Relaxed surfaces of InYAs (P4/nmm)

Miller indices refer to the conventional cell with roughly a = 4.2 Å, c = 8.4 Å. A slab's termination, or an adsorbate's site, needn't be the most stable one. Unless it was free, the lattice is the bulk crystal's, which may come from another functional.

A (001) slab with CO added as an adsorbate (4 As, 1 C, 4 In, 1 O and 4 Y atoms), relaxed in RPBE with the first 8 atoms held:
14
Lattice="4.2043 4.2043 0 -4.2043 4.2043 0 0 0 21.1463" pbc="T T F"
In -1.051 1.051 6.393
In -3.153 3.153 6.393
In 1.051 3.153 6.393
In -1.051 5.255 6.393
Y 1.051 1.051 9.347
As -1.051 3.153 9.264
As 3.153 3.153 9.264
Y 1.051 5.255 9.347
Y -1.047 3.149 12.121
Y -1.047 7.354 12.183
As -3.148 5.25 12.297
As 1.06 5.246 12.293
C -0.741 6.997 14.703
O -0.577 6.802 15.821

A (001) slab with CO added as an adsorbate (4 As, 1 C, 4 In, 1 O and 4 Y atoms), relaxed in RPBE with the first 6 atoms held:
14
Lattice="4.2043 4.2043 0 -4.2043 4.2043 0 0 0 21.1463" pbc="T T F"
As 1.051 1.051 6.357
As 1.051 5.255 6.357
Y -1.051 3.153 6.52
Y 3.153 3.153 6.52
Y 1.051 1.051 9.299
Y 1.051 5.255 9.299
As -1.05 3.153 9.447
As 3.153 3.153 9.447
In -1.051 1.053 12.277
In -3.153 3.156 12.274
In 1.051 3.155 12.277
In -1.051 5.258 12.276
C 0.882 5.745 16.817
O 0.875 6.669 17.485

A (001) slab (4 As, 4 In and 4 Y atoms), relaxed in RPBE with the first 8 atoms held:
12
Lattice="4.2043 4.2043 0 -4.2043 4.2043 0 0 0 21.1463" pbc="T T F"
In -1.051 1.051 6.393
In -3.153 3.153 6.393
In 1.051 3.153 6.393
In -1.051 5.255 6.393
Y 1.051 1.051 9.347
As -1.051 3.153 9.264
As 3.153 3.153 9.264
Y 1.051 5.255 9.347
Y -1.05 3.151 12.126
Y -1.049 7.356 12.125
As -3.151 5.253 12.295
As 1.053 5.253 12.294
